Relaxed surfaces of As28Sc32Te8K (P-6m2)

Miller indices refer to the conventional cell with roughly a = 7.7 Å, c = 31.1 Å. A slab's termination, or an adsorbate's site, needn't be the most stable one. Unless it was free, the lattice is the bulk crystal's, which may come from another functional.

A (0001) slab (56 As, 2 K, 64 Sc and 16 Te atoms), relaxed in r2SCAN+rVV10:
138
Lattice="7.7475 0 0 0 13.419 0 0 0 46.4942" pbc="T T F"
K 0 13.408 7.944
Te 0 4.495 10.344
Te 3.874 4.507 10.347
Te 1.94 7.796 10.338
Te 5.807 7.796 10.338
Te 3.874 11.162 10.33
Te 1.974 1.165 10.37
Te 5.773 1.165 10.37
Te 0 11.108 10.362
Sc 3.874 8.936 12.146
Sc 1.943 12.296 12.137
Sc 5.805 12.296 12.137
Sc 0 2.252 12.158
Sc 3.874 2.272 12.178
Sc 1.937 5.591 12.171
Sc 5.811 5.591 12.171
Sc 0 8.908 12.162
As 0 -0.001 13.728
As 3.874 0.003 13.734
As 1.937 10.06 13.737
As 5.811 10.06 13.737
As 1.932 3.36 13.759
As 5.815 3.36 13.759
As 0 6.701 13.763
As 3.874 6.711 13.757
Sc 1.936 1.115 15.31
Sc 5.811 1.115 15.31
Sc 0 4.474 15.328
Sc 3.874 4.477 15.324
Sc 1.938 7.831 15.319
Sc 5.809 7.831 15.319
Sc 0 11.182 15.304
Sc 3.874 11.183 15.305
As 0 2.232 16.9
As 3.874 2.234 16.898
As 1.938 5.594 16.907
As 5.81 5.594 16.907
As 0 8.95 16.9
As 3.874 8.95 16.9
As 1.937 12.3 16.893
As 5.811 12.3 16.893
Sc 3.874 -0.001 18.459
Sc 1.937 3.354 18.463
Sc 5.81 3.354 18.463
Sc 0 6.712 18.465
Sc 3.874 6.712 18.466
Sc 1.937 10.066 18.462
Sc 5.811 10.066 18.462
Sc 0 13.417 18.46
As 1.937 1.118 20.046
As 5.811 1.118 20.046
As 0 4.473 20.048
As 3.874 4.473 20.048
As 1.937 7.83 20.049
As 5.811 7.83 20.049
As 0 11.184 20.047
As 3.874 11.184 20.046
Sc 0 2.236 21.595
Sc 3.874 2.236 21.595
Sc 1.937 5.592 21.597
Sc 5.811 5.592 21.597
Sc 0 8.947 21.597
Sc 3.874 8.948 21.597
Sc 1.937 12.301 21.596
Sc 5.811 12.301 21.596
As 0 0.001 23.247
As 3.874 0.001 23.247
As 1.937 3.356 23.246
As 5.811 3.356 23.246
As 0 6.711 23.247
As 3.874 6.711 23.247
As 1.937 10.065 23.248
As 5.811 10.065 23.248
Sc 0 2.238 24.897
Sc 3.874 2.238 24.897
Sc 1.937 5.592 24.898
Sc 5.811 5.592 24.898
Sc 0 8.946 24.899
Sc 3.874 8.946 24.899
Sc 1.937 12.301 24.898
Sc 5.811 12.301 24.898
As 1.937 1.121 26.445
As 5.811 1.121 26.445
As 0 4.475 26.448
As 3.874 4.474 26.448
As 1.937 7.827 26.448
As 5.811 7.827 26.448
As 0 11.183 26.446
As 3.874 11.183 26.447
Sc 0 0.003 28.028
Sc 3.874 0.003 28.029
Sc 1.937 3.357 28.033
Sc 5.81 3.357 28.033
Sc 0 6.709 28.035
Sc 3.874 6.708 28.034
Sc 1.937 10.063 28.031
Sc 5.811 10.063 28.031
As 0 2.241 29.594
As 3.874 2.24 29.594
As 1.937 5.59 29.601
As 5.81 5.59 29.601
As 0 8.944 29.596
As 3.874 8.942 29.594
As 1.936 12.303 29.587
As 5.811 12.303 29.587
Sc 1.936 1.121 31.175
Sc 5.812 1.121 31.175
Sc 0 4.473 31.189
Sc 3.874 4.472 31.19
Sc 1.938 7.825 31.184
Sc 5.81 7.825 31.184
Sc 0 11.186 31.17
Sc 3.874 11.183 31.166
As 0 0.002 32.737
As 1.942 10.07 32.735
As 5.806 10.07 32.735
As 3.874 13.411 32.731
As 1.937 3.351 32.757
As 5.81 3.351 32.757
As 0 6.712 32.76
As 3.874 6.709 32.766
Sc 0 2.226 34.348
Sc 3.874 2.199 34.332
Sc 0 8.982 34.316
Sc 3.874 8.962 34.337
Sc 1.937 12.301 34.323
Sc 5.81 12.301 34.323
Sc 1.931 5.586 34.358
Sc 5.817 5.586 34.358
Te 3.874 4.398 36.132
Te 1.899 7.874 36.124
Te 5.848 7.874 36.124
Te 0 11.216 36.147
Te 1.933 1.087 36.156
Te 5.814 1.087 36.156
Te 0 4.453 36.164
Te 3.874 11.204 36.15
K 3.874 6.699 38.55

A (0001) slab (28 As, 1 K, 32 Sc and 8 Te atoms), relaxed in r2SCAN+rVV10 with the first 52 atoms held:
69
Lattice="7.7475 0 0 -3.8737 6.7095 0 0 0 43.9448" pbc="T T F"
Sc 1.935 1.117 12.768
Sc 5.813 1.117 12.768
Sc 0 4.473 12.772
Sc 3.874 4.475 12.768
As 0 2.236 14.354
As 3.874 2.237 14.351
As -1.938 5.592 14.354
As 1.938 5.592 14.354
Sc 0 0 15.917
Sc 3.874 0.001 15.916
Sc 1.937 3.354 15.916
Sc 5.81 3.354 15.916
As 1.937 1.118 17.499
As 5.81 1.118 17.499
As 0 4.473 17.498
As 3.874 4.473 17.499
Sc 0 2.237 19.048
Sc 3.874 2.237 19.049
Sc -1.937 5.591 19.048
Sc 1.937 5.591 19.048
As 0 0 20.698
As 3.874 0 20.698
As -1.937 3.355 20.698
As 1.937 3.355 20.698
Sc 0 2.237 22.347
Sc 3.874 2.237 22.347
Sc -1.937 5.591 22.347
Sc 1.937 5.591 22.347
As 1.937 1.118 23.897
As 5.81 1.118 23.897
As 0 4.473 23.897
As 3.874 4.473 23.897
Sc 0 0 25.478
Sc 3.874 0.001 25.479
Sc 1.937 3.354 25.479
Sc 5.81 3.354 25.479
As 0 2.236 27.042
As 3.874 2.237 27.044
As -1.938 5.592 27.042
As 1.938 5.592 27.042
Sc 1.935 1.117 28.628
Sc 5.813 1.117 28.628
Sc 0 4.473 28.624
Sc 3.874 4.475 28.628
As 0 0 30.201
As -1.932 3.357 30.19
As 1.932 3.357 30.19
As 0 6.704 30.19
Sc 0 2.242 31.792
Sc 3.874 2.237 31.762
Sc -1.932 5.588 31.792
Sc 1.932 5.588 31.792
Te 1.938 1.119 7.782
Te 5.809 1.119 7.782
Te 0 4.473 7.78
Te 3.874 4.472 7.782
Sc 0 2.236 9.607
Sc 3.874 2.237 9.61
Sc -1.937 5.591 9.607
Sc 1.937 5.591 9.607
As 0 0 11.2
As -1.936 3.355 11.201
As 1.936 3.355 11.201
As 0 6.708 11.201
Te 1.978 1.142 33.567
Te 5.769 1.142 33.567
Te 3.874 4.425 33.567
Te 0 4.473 33.607
K 0 0 35.906

A (11-21) slab (84 As, 3 K, 96 Sc and 24 Te atoms), relaxed in r2SCAN+rVV10 with the first 89 atoms held:
207
Lattice="13.419 0 0 6.7095 31.1758 0 0 0 28.4056" pbc="T T F"
Sc 3.354 4.023 11.901
Sc 10.064 4.023 11.902
Sc 8.952 19.205 11.85
Sc 15.656 19.235 11.854
As 6.71 20.783 12.048
As 13.414 20.794 12.049
As 5.592 5.573 12.094
As 12.301 5.573 12.096
Sc 11.183 22.349 12.244
Sc 17.894 22.344 12.243
Sc 7.827 7.147 12.29
Sc 14.536 7.146 12.294
As 8.945 23.918 12.441
As 15.656 23.916 12.44
As 3.357 8.696 12.491
As 10.067 8.697 12.482
Sc 6.71 25.47 12.635
Sc 13.42 25.468 12.635
Sc 5.588 10.286 12.69
Sc 12.298 10.287 12.681
As 11.183 27.038 12.831
As 17.892 27.039 12.831
Te 7.846 12.053 12.938
Te 14.555 12.061 12.876
Sc 8.946 28.577 13.024
Sc 15.656 28.577 13.024
As 6.71 30.213 13.229
As 13.419 30.213 13.229
Sc 2.237 0.674 13.434
Sc 8.946 0.674 13.434
Te 14.555 17.197 13.519
As 4.473 2.212 13.626
As 11.182 2.211 13.626
Te 7.846 17.19 13.581
Sc 6.71 3.782 13.823
Sc 13.419 3.781 13.823
Sc 5.588 18.963 13.777
Sc 12.298 18.965 13.767
As 2.236 5.332 14.017
As 8.946 5.335 14.017
As 10.067 20.554 13.967
As 16.776 20.553 13.976
Sc 4.473 6.902 14.214
Sc 11.185 6.906 14.214
Sc 7.827 22.104 14.163
Sc 14.536 22.104 14.167
As 6.704 8.456 14.408
As 13.419 8.467 14.41
As 5.592 23.678 14.362
As 12.301 23.677 14.363
Sc 2.242 10.046 14.607
Sc 8.946 10.015 14.604
Sc 10.064 25.228 14.557
Sc 16.773 25.228 14.556
Te 11.146 11.816 14.829
Te 4.473 11.855 14.834
As 7.828 26.798 14.753
As 14.537 26.798 14.753
Sc 12.301 28.336 14.946
Sc 19.01 28.336 14.946
K 13.419 14.385 15.151
As 10.064 29.972 15.151
As 16.774 29.972 15.151
Sc 5.591 0.433 15.355
Sc 12.301 0.433 15.356
As 1.118 1.971 15.548
As 7.828 1.971 15.548
Te 4.473 16.914 15.467
Te 11.146 16.953 15.472
Sc 3.354 3.541 15.745
Sc 10.064 3.541 15.744
Sc 15.661 18.723 15.694
Sc 8.946 18.754 15.698
As 5.592 5.092 15.94
As 12.301 5.092 15.938
As 6.704 20.313 15.893
As 13.419 20.302 15.892
Sc 7.827 6.665 16.138
Sc 14.536 6.666 16.134
Sc 11.185 21.863 16.087
Sc 17.892 21.867 16.088
As 3.357 8.216 16.326
As 10.067 8.215 16.335
As 8.946 23.435 16.284
As 15.655 23.437 16.284
Sc 5.588 9.806 16.524
Sc 12.298 9.805 16.534
Sc 6.71 24.987 16.478
Sc 13.419 24.988 16.479
Te 4.696 20.31 6.997
Te 11.458 20.297 7.013
As 7.183 22.524 7.78
As 13.911 22.567 7.771
Sc 8.819 20.357 7.996
Sc 15.485 20.356 8.011
As 8.9 24.327 8.359
As 15.617 24.361 8.362
Sc 11.224 22.804 8.525
Sc 17.915 22.815 8.518
As 11.242 27.418 8.875
As 17.958 27.418 8.874
Sc 6.678 25.821 8.962
Sc 13.385 25.824 8.956
Te 7.835 18.093 9.205
Te 14.536 18.085 9.237
Sc 9.114 28.963 9.414
Sc 15.828 28.963 9.411
As 7.113 30.691 9.409
As 13.824 30.69 9.408
As 4.52 2.824 9.698
As 11.23 2.828 9.698
Sc 2.406 1.184 9.842
Sc 9.116 1.186 9.841
Te 4.734 10.549 9.834
Te 11.438 10.487 9.805
As 2.135 6.129 9.905
As 8.828 6.137 9.897
As 7.213 8.216 9.9
As 13.929 8.197 9.892
Sc 5.55 19.63 9.855
Sc 12.224 19.565 9.903
Sc 6.684 4.312 10.152
Sc 13.397 4.316 10.154
As 10.01 21.134 10.204
As 16.717 21.139 10.205
Sc 4.521 7.525 10.475
Sc 11.226 7.518 10.464
Sc 7.828 22.681 10.464
Sc 14.54 22.689 10.461
As 5.552 24.155 10.57
As 12.26 24.161 10.566
Sc 10.08 25.714 10.692
Sc 16.791 25.714 10.695
Sc 15.52 10.259 10.848
Sc 8.813 10.274 10.853
As 7.855 27.22 10.876
As 14.564 27.221 10.871
Sc 12.4 28.815 10.964
Sc 19.108 28.813 10.967
As 10.224 30.454 11.295
As 16.934 30.454 11.293
Sc 5.683 0.951 11.386
Sc 12.393 0.95 11.384
Te 4.495 17.575 11.394
Te 11.199 17.516 11.461
As 1.143 2.521 11.684
As 7.853 2.521 11.684
K 5.273 14.566 12.703
K 7.598 15.037 16.561
As 11.221 26.537 16.666
As 17.924 26.496 16.685
Te 7.854 11.492 16.935
Te 14.564 11.502 16.93
Sc 9.044 28.067 17.005
Sc 15.76 28.07 16.99
As 6.874 29.74 17.077
As 13.587 29.749 17.071
Sc 2.342 0.202 17.414
Sc 9.054 0.205 17.416
As 4.505 1.798 17.499
As 11.216 1.8 17.499
Sc 12.214 18.653 17.472
Sc 5.167 18.798 17.55
Sc 6.73 3.304 17.683
Sc 13.44 3.305 17.683
As 2.201 4.861 17.802
As 8.91 4.86 17.805
Sc 4.478 6.328 17.914
Sc 11.188 6.326 17.916
As 10.143 20.097 17.86
Sc 7.823 21.368 17.919
Sc 14.514 21.601 17.894
As 6.651 7.893 18.162
As 13.364 7.889 18.163
Sc 10.13 24.711 18.184
Sc 16.758 24.694 18.231
As 12.327 23.17 18.261
Sc 2.174 9.432 18.477
Sc 8.886 9.423 18.491
Te 14.942 18.524 18.538
As 5.507 22.957 18.457
Sc 12.504 27.836 18.532
Sc 19.197 27.823 18.533
Te 7.528 18.139 18.648
As 17.221 21.009 18.551
As 7.894 26.198 18.655
As 14.654 26.268 18.674
Sc 5.771 0.057 18.959
Sc 12.483 0.059 18.961
As 10.485 29.504 18.965
As 17.199 29.512 18.957
Te 4.47 10.942 19.142
Te 11.18 10.941 19.155
Sc 3.329 3.199 19.416
Sc 10.037 3.196 19.416
As 1.193 1.601 19.504
As 7.901 1.599 19.506
Sc 7.868 6.218 19.847
Sc 14.581 6.215 19.846
As 5.565 4.669 20.018
As 12.271 4.674 20.021
Sc 5.434 8.666 20.359
Sc 12.157 8.665 20.362
As 3.854 6.46 20.602
As 10.56 6.471 20.601
Te 14.798 8.73 21.349
Te 8.072 8.728 21.356

A (11-21) slab (84 As, 3 K, 96 Sc and 24 Te atoms), relaxed in r2SCAN+rVV10 with the first 75 atoms held:
207
Lattice="13.419 0 0 6.7095 31.1758 0 0 0 27.0911" pbc="T T F"
Sc 8.946 29.058 11.419
Sc 15.656 29.058 11.419
As 6.709 30.694 11.624
As 13.419 30.694 11.624
Sc 2.237 1.155 11.829
Sc 8.946 1.155 11.829
Te 7.846 17.679 11.914
As 4.473 2.693 12.021
As 11.183 2.693 12.021
Te 14.555 17.671 11.976
Sc 6.71 4.262 12.218
Sc 13.42 4.263 12.218
Sc 5.588 19.446 12.162
Sc 12.298 19.445 12.172
As 2.237 5.816 12.412
As 8.945 5.814 12.412
As 10.067 21.035 12.371
As 16.776 21.036 12.362
Sc 4.475 7.387 12.609
Sc 11.183 7.383 12.609
Sc 7.827 22.585 12.562
Sc 14.536 22.585 12.558
As 6.71 8.948 12.805
As 13.414 8.937 12.803
As 5.592 24.159 12.758
As 12.301 24.159 12.756
Sc 8.952 10.527 13.002
Sc 15.656 10.497 12.998
Sc 10.064 25.709 12.951
Sc 16.773 25.709 12.952
As 7.828 27.28 13.148
As 14.537 27.28 13.148
Te 4.437 12.298 13.224
Te 11.183 12.336 13.229
Sc 12.301 28.817 13.341
Sc 19.01 28.817 13.34
K 6.71 14.866 13.546
As 10.064 30.454 13.546
As 16.774 30.454 13.545
Sc 5.591 0.915 13.751
Sc 12.301 0.915 13.75
As 1.118 2.452 13.943
As 7.828 2.452 13.943
Te 4.437 17.434 13.867
Te 11.183 17.395 13.862
Sc 3.354 4.023 14.139
Sc 10.064 4.023 14.14
Sc 8.952 19.205 14.089
Sc 15.656 19.235 14.093
As 5.592 5.573 14.333
As 12.301 5.573 14.335
As 6.71 20.783 14.287
As 13.414 20.794 14.288
Sc 7.827 7.147 14.529
Sc 14.536 7.146 14.533
Sc 11.183 22.349 14.483
Sc 17.894 22.344 14.482
As 3.357 8.696 14.73
As 10.067 8.697 14.72
As 8.945 23.918 14.679
As 15.656 23.916 14.679
Sc 5.588 10.286 14.929
Sc 12.298 10.287 14.919
Sc 6.71 25.47 14.873
Sc 13.42 25.468 14.873
Te 14.555 12.061 15.115
As 11.183 27.038 15.07
As 17.892 27.039 15.07
Te 7.846 12.053 15.177
Sc 8.946 28.577 15.262
Sc 15.656 28.577 15.263
As 6.71 30.213 15.467
As 13.419 30.213 15.467
Sc 2.237 0.674 15.672
Sc 8.946 0.674 15.672
Te 14.768 20.439 7.407
Te 8.099 20.453 7.415
As 0.259 0.058 7.919
As 4.569 3.207 8.091
As 11.333 3.402 8.08
As 17.274 22.726 8.103
As 10.567 22.757 8.105
Sc 2.384 1.502 8.237
As 13.94 8.3 8.236
Te 11.456 10.743 8.156
Te 4.722 10.765 8.15
Sc 9.452 1.733 8.261
As 7.249 8.366 8.256
As 8.905 6.431 8.356
As 2.269 6.459 8.351
Sc 5.438 20.528 8.376
Sc 12.127 20.548 8.373
Sc 6.669 4.779 8.571
Sc 13.478 4.887 8.592
As 5.527 24.559 8.673
As 12.272 24.56 8.68
Sc 4.564 7.928 8.924
Sc 11.225 7.887 8.921
Sc 7.862 23.019 8.867
Sc 14.584 22.997 8.862
Sc 15.49 10.394 9.043
Sc 8.802 10.435 9.076
As 7.943 27.645 9.23
As 14.562 27.705 9.219
Sc 10.024 26.064 9.31
Sc 16.726 26.124 9.311
Sc 19.3 29.408 9.456
Te 11.161 18.243 9.583
Te 4.447 18.256 9.596
As 10.298 30.865 9.667
As 16.876 30.939 9.677
Sc 12.418 29.182 9.752
Sc 12.416 1.449 9.853
Sc 5.519 1.514 9.992
As 7.865 2.909 9.994
As 1.178 3.006 10.073
Sc 3.365 4.524 10.253
Sc 10.082 4.525 10.298
Sc 15.557 19.733 10.29
Sc 8.846 19.756 10.29
As 5.561 6.049 10.531
As 12.267 6.06 10.548
As 6.647 21.34 10.551
As 13.352 21.332 10.554
Sc 7.83 7.504 10.8
Sc 14.55 7.512 10.813
Te 14.507 12.332 10.772
Te 7.816 12.359 10.817
Sc 11.173 22.926 10.784
Sc 17.891 22.931 10.78
As 8.886 24.386 10.901
As 15.605 24.4 10.881
As 3.303 9.102 10.962
As 10.01 9.1 10.972
Sc 13.406 25.946 11.01
Sc 6.691 25.987 10.983
Sc 5.494 10.723 11.123
Sc 12.217 10.684 11.12
K 12.199 15.159 11.147
As 17.917 27.557 11.137
As 11.175 27.476 11.234
As 4.464 2.256 15.857
K 12.191 14.571 15.945
As 11.208 2.174 15.954
Sc 5.497 19.017 15.963
Sc 12.215 19.04 15.975
Sc 13.401 3.744 16.109
Sc 6.696 3.786 16.081
As 10.01 20.623 16.117
As 16.722 20.638 16.132
As 2.175 5.344 16.188
As 8.897 5.333 16.212
Sc 4.463 6.802 16.309
Sc 11.182 6.805 16.31
Te 7.811 17.375 16.275
Te 14.512 17.397 16.316
Sc 7.84 22.218 16.275
Sc 14.54 22.23 16.295
As 6.644 8.388 16.539
As 13.354 8.403 16.538
As 5.559 23.673 16.54
As 12.27 23.681 16.562
Sc 8.843 9.976 16.808
Sc 15.56 9.998 16.794
Sc 10.076 25.209 16.841
Sc 16.792 25.206 16.791
As 7.888 26.728 17.017
As 14.574 26.82 17.096
Sc 12.229 28.218 17.099
Sc 19.125 28.282 17.238
Sc 5.707 0.551 17.338
As 10.298 30.043 17.423
As 16.875 29.968 17.415
Te 4.451 11.474 17.49
Te 11.157 11.49 17.514
Sc 12.592 0.322 17.636
Sc 10.019 3.605 17.778
Sc 3.312 3.671 17.783
As 7.853 2.028 17.871
As 1.232 2.085 17.862
Sc 8.76 19.318 18.018
Sc 15.532 19.315 18.045
Sc 7.872 6.732 18.235
Sc 14.573 6.715 18.219
Sc 11.262 21.797 18.162
Sc 17.947 21.852 18.175
As 5.564 5.163 18.412
As 12.234 5.181 18.417
Sc 6.772 24.845 18.497
Sc 13.376 24.952 18.522
Sc 5.401 9.187 18.714
Sc 12.165 9.201 18.72
As 8.984 23.276 18.732
As 15.611 23.298 18.744
As 13.947 21.366 18.836
Sc 16.161 27.996 18.83
Te 11.407 18.944 18.925
Te 4.772 19.011 18.948
As 7.242 21.431 18.853
Sc 9.094 28.231 18.854
As 3.857 6.96 18.988
As 10.565 7.021 18.985
As 18.042 26.325 19.011
As 11.279 26.528 19.001
As 6.965 29.671 19.174
Te 8.056 9.294 19.68
Te 14.811 9.277 19.679

A (11-22) slab (84 As, 3 K, 96 Sc and 24 Te atoms), relaxed in r2SCAN+rVV10 with the first 122 atoms held:
207
Lattice="13.419 0 0 0 31.8896 0 0 0 31.2516" pbc="T T F"
As 6.71 19.848 12.367
As 13.414 19.858 12.37
Sc 5.591 27.937 12.396
Sc 12.301 27.937 12.397
As 2.236 4.272 12.46
As 8.946 4.274 12.46
Sc 4.475 21.374 12.749
Sc 4.473 5.806 12.844
Sc 11.185 5.81 12.845
Sc 11.183 21.378 12.75
As 3.355 29.537 12.797
As 10.064 29.537 12.797
As 2.237 22.91 13.134
As 8.945 22.912 13.135
As 0 7.336 13.227
As 6.704 7.326 13.224
Sc 5.591 31.137 13.198
Sc 12.301 31.137 13.198
Te 1.136 16.11 13.396
Te 7.846 16.095 13.456
Sc 0.001 24.428 13.514
Sc 6.71 24.429 13.515
As 1.118 0.75 13.574
As 7.828 0.75 13.574
Sc 2.242 8.88 13.614
Sc 8.946 8.85 13.606
Sc 5.588 17.832 13.864
Sc 12.298 17.835 13.855
As 4.473 25.963 13.899
As 11.183 25.963 13.899
Sc 3.354 2.286 13.959
Sc 10.064 2.286 13.958
Te 11.146 10.611 14.047
Te 4.473 10.649 14.057
As 10.067 19.389 14.244
As 5.592 3.801 14.339
As 12.301 3.801 14.338
As 3.357 19.387 14.253
Sc 2.237 27.467 14.275
Sc 8.946 27.466 14.275
Sc 1.117 20.903 14.63
Sc 7.827 20.904 14.626
Sc 1.117 5.34 14.722
Sc 7.827 5.339 14.726
K 0 13.121 14.676
As 0 29.066 14.676
As 6.71 29.066 14.676
As 5.592 22.442 15.013
As 12.301 22.441 15.014
As 3.357 6.856 15.099
As 10.067 6.854 15.108
Sc 2.237 30.666 15.077
Sc 8.946 30.666 15.077
Te 4.473 15.594 15.295
Te 11.146 15.632 15.305
Sc 3.354 23.957 15.393
Sc 10.064 23.957 15.394
As 4.473 0.28 15.453
As 11.183 0.28 15.453
Sc 5.588 8.411 15.488
Sc 12.298 8.408 15.497
Sc 2.242 17.363 15.738
Sc 8.946 17.393 15.746
Sc 0.001 1.815 15.838
Sc 6.71 1.814 15.837
As 1.118 25.493 15.778
As 7.828 25.493 15.778
Te 7.846 10.148 15.896
Te 1.136 10.133 15.956
As 0 18.907 16.125
As 6.704 18.917 16.128
As 2.237 3.333 16.218
As 8.945 3.331 16.217
Sc 5.591 26.996 16.154
Sc 12.301 26.996 16.154
Sc 4.473 20.437 16.508
Sc 11.185 20.433 16.507
Sc 4.475 4.869 16.603
Sc 11.183 4.865 16.602
As 3.355 28.596 16.555
As 10.064 28.596 16.555
As 2.236 21.971 16.892
As 8.946 21.969 16.892
As 6.71 6.395 16.985
As 13.414 6.385 16.982
Sc 5.591 30.196 16.956
Sc 12.301 30.196 16.955
Te 1.136 15.154 17.214
Te 7.846 15.169 17.153
Sc 0 23.488 17.272
Sc 6.71 23.487 17.272
As 1.118 31.699 17.332
As 7.828 31.699 17.332
Sc 2.237 7.909 17.364
Sc 8.952 7.939 17.371
Sc 5.588 16.894 17.612
Sc 12.298 16.891 17.622
Sc 3.354 1.345 17.716
Sc 10.064 1.344 17.717
As 4.473 25.021 17.656
As 11.182 25.022 17.657
Te 4.437 9.67 17.805
Te 11.183 9.707 17.814
As 3.357 18.448 18.002
As 10.067 18.446 18.011
Sc 2.237 26.525 18.033
Sc 8.946 26.525 18.033
As 5.592 2.86 18.095
As 12.301 2.86 18.097
K 6.71 12.18 18.434
Sc 1.117 19.963 18.384
Sc 7.827 19.962 18.388
As 0 28.125 18.434
As 6.709 28.125 18.434
Sc 1.117 4.398 18.483
Sc 7.827 4.399 18.48
As 5.592 21.5 18.772
As 12.301 21.501 18.77
Sc 2.237 29.725 18.834
Sc 8.946 29.725 18.834
As 3.357 5.913 18.865
As 10.067 5.915 18.856
Te 4.712 19.983 7.291
Te 11.416 19.995 7.284
Sc 2.078 19.93 8.288
Sc 8.802 19.925 8.288
As 0.455 22.114 8.336
As 7.165 22.088 8.338
Sc 4.48 22.297 9.104
Sc 11.188 22.297 9.107
As 2.158 23.84 9.137
As 8.861 23.831 9.137
Te 1.093 17.528 9.182
Te 7.802 17.505 9.156
Sc 6.638 25.262 9.93
Sc 13.347 25.256 9.926
Sc 5.504 18.941 10.068
Sc 12.213 18.916 10.071
As 4.492 26.836 10.057
As 11.201 26.834 10.055
As 3.286 20.432 10.568
As 9.992 20.424 10.57
K 6.968 14.468 10.717
Sc 2.324 28.282 10.731
Sc 9.034 28.283 10.73
Sc 1.104 21.936 11.017
Sc 7.815 21.933 11.02
As 0.329 29.973 10.993
As 7.039 29.972 10.992
Te 4.469 16.697 11.342
As 5.532 23.387 11.298
As 12.239 23.387 11.301
Te 11.199 16.679 11.354
Sc 2.359 31.611 11.549
Sc 9.069 31.611 11.549
Sc 3.338 24.917 11.612
Sc 10.048 24.918 11.612
As 4.557 1.245 11.652
As 11.266 1.244 11.651
Sc 2.187 18.291 11.933
Sc 8.926 18.279 11.952
As 1.095 26.387 12.002
As 7.806 26.388 12.003
Sc 0.023 2.709 12.298
Sc 6.734 2.71 12.299
Sc 3.379 23.062 18.933
Sc 10.089 23.061 18.932
As 4.451 31.275 19.228
As 11.16 31.275 19.229
Sc 5.553 7.506 19.3
Sc 12.266 7.526 19.293
Sc 6.693 0.856 19.622
Sc 13.402 0.856 19.622
As 1.203 24.528 19.579
As 7.912 24.528 19.579
Sc 5.715 26.05 19.682
Sc 12.424 26.05 19.682
Te 1.151 9.084 19.848
As 2.177 2.385 19.929
As 8.886 2.386 19.928
Te 7.861 9.094 19.877
Sc 4.464 3.84 20.214
Sc 11.172 3.844 20.212
As 3.685 27.69 20.235
As 10.394 27.69 20.235
Sc 5.68 29.38 20.501
Sc 12.389 29.38 20.501
As 6.643 5.349 20.658
As 13.347 5.347 20.658
Sc 2.144 6.866 21.156
Sc 8.871 6.853 21.162
As 1.14 30.825 21.171
As 7.85 30.825 21.171
Sc 3.285 0.519 21.305
Sc 9.993 0.52 21.304
Te 4.454 8.257 22.036
Te 11.163 8.253 22.044
As 5.514 1.934 22.088
As 12.221 1.935 22.089
Sc 1.126 3.484 22.123
Sc 7.834 3.482 22.123
As 3.814 3.664 22.892
As 10.519 3.666 22.89
Sc 5.435 5.856 22.941
Sc 12.148 5.852 22.943
Te 1.36 5.782 23.938
Te 8.07 5.787 23.933
